Relaxed surfaces of Ba3Sc2Cu6Cd2O5 (Pmm2)

Miller indices refer to the conventional cell with roughly a = 4.1 Å, b = 17.7 Å, c = 4.2 Å. A slab's termination, or an adsorbate's site, needn't be the most stable one. Unless it was free, the lattice is the bulk crystal's, which may come from another functional.

A (010) slab with Ba3Sc2O5 beyond the crystal's formula (Ba6Cd2Cu6O10Sc4), relaxed in r2SCAN:
28
Lattice="4.137 0 0 0 4.2723 0 0 0 41.1936" pbc="T T F"
Ba 2.069 2.175 7.996
O 2.069 0.039 9.539
O 0 2.175 9.632
Sc 0 0.039 9.938
O 0 0.039 11.898
Ba 2.069 2.175 12.025
Sc 0 0.039 13.906
O 2.069 0.036 14.135
O 0 2.174 14.055
Ba 2.069 2.173 15.868
Cd 0 0.025 17.798
Cu 0 2.134 19.341
Cu 2.069 3.519 19.347
Cu 0 0 20.597
Cu 2.069 1.395 20.597
Cu 2.069 3.519 21.846
Cu 0 2.134 21.852
Cd 0 0.025 23.395
Ba 2.069 2.173 25.326
O 2.069 0.036 27.059
O 0 2.174 27.139
Sc 0 0.039 27.287
Ba 2.069 2.175 29.169
O 0 0.039 29.295
Sc 0 0.039 31.255
O 0 2.175 31.561
O 2.069 0.039 31.654
Ba 2.069 2.175 33.198

A (010) slab with BaO beyond the crystal's formula (Ba4Cd2Cu6O6Sc2), relaxed in r2SCAN:
20
Lattice="4.137 0 0 0 4.2723 0 0 0 33.3531" pbc="T T F"
O 0 0.032 7.857
Ba 2.069 2.173 8.075
Sc 0 0.034 9.784
O 0 2.169 10.048
O 2.069 0.032 10.138
Ba 2.069 2.169 11.825
Cd 0 0.02 13.877
Cu 0 2.124 15.424
Cu 2.069 3.504 15.427
Cu 2.069 1.383 16.677
Cu 0 4.26 16.677
Cu 0 2.124 17.929
Cu 2.069 3.504 17.926
Cd 0 0.02 19.476
Ba 2.069 2.169 21.528
O 2.069 0.032 23.215
O 0 2.169 23.305
Sc 0 0.034 23.569
Ba 2.069 2.173 25.278
O 0 0.032 25.496

A (010) slab with Ba3Cd2Sc2O5 beyond the crystal's formula (Ba6Cd4Cu6O10Sc4), relaxed in r2SCAN:
30
Lattice="4.137 0 0 0 4.2723 0 0 0 45.2908" pbc="T T F"
Cd 0 0.03 7.747
Ba 2.069 2.167 10.036
O 2.069 0.031 11.59
O 0 2.167 11.688
Sc 0 0.031 12.005
O 0 0.031 13.951
Ba 2.069 2.167 14.077
Sc 0 0.031 15.965
O 0 2.166 16.106
O 2.069 0.028 16.185
Ba 2.069 2.165 17.923
Cd 0 0.018 19.846
Cu 0 2.127 21.39
Cu 2.069 3.513 21.396
Cu 2.069 1.388 22.645
Cu 0 4.266 22.645
Cu 0 2.127 23.901
Cu 2.069 3.513 23.895
Cd 0 0.018 25.444
Ba 2.069 2.165 27.368
O 2.069 0.028 29.106
O 0 2.166 29.185
Sc 0 0.031 29.326
Ba 2.069 2.167 31.214
O 0 0.031 31.339
Sc 0 0.031 33.286
O 0 2.167 33.603
O 2.069 0.031 33.701
Ba 2.069 2.167 35.255
Cd 0 0.03 37.544

A (010) slab with Ba2Cd2Cu6 beyond the crystal's formula (Ba5Cd4Cu12O5Sc2), relaxed in r2SCAN:
28
Lattice="4.137 0 0 0 4.2723 0 0 0 43.0655" pbc="T T F"
Ba 2.069 2.089 8.392
Cd 0 4.248 9.956
Cu 0 2.11 11.486
Cu 2.069 3.55 11.497
Cu 2.069 1.416 12.767
Cu 0 4.268 12.756
Cu 0 2.138 14.003
Cu 2.069 3.533 14.009
Cd 0 0.029 15.552
Ba 2.069 2.17 17.608
O 2.069 0.032 19.247
O 0 2.169 19.337
Sc 0 0.034 19.557
O 0 0.033 21.533
Ba 2.069 2.17 21.533
Sc 0 0.034 23.509
O 0 2.169 23.728
O 2.069 0.032 23.818
Ba 2.069 2.17 25.457
Cd 0 0.029 27.513
Cu 0 2.138 29.062
Cu 2.069 3.533 29.057
Cu 2.069 1.416 30.299
Cu 0 4.268 30.309
Cu 0 2.11 31.58
Cu 2.069 3.55 31.569
Cd 0 4.248 33.11
Ba 2.069 2.089 34.673
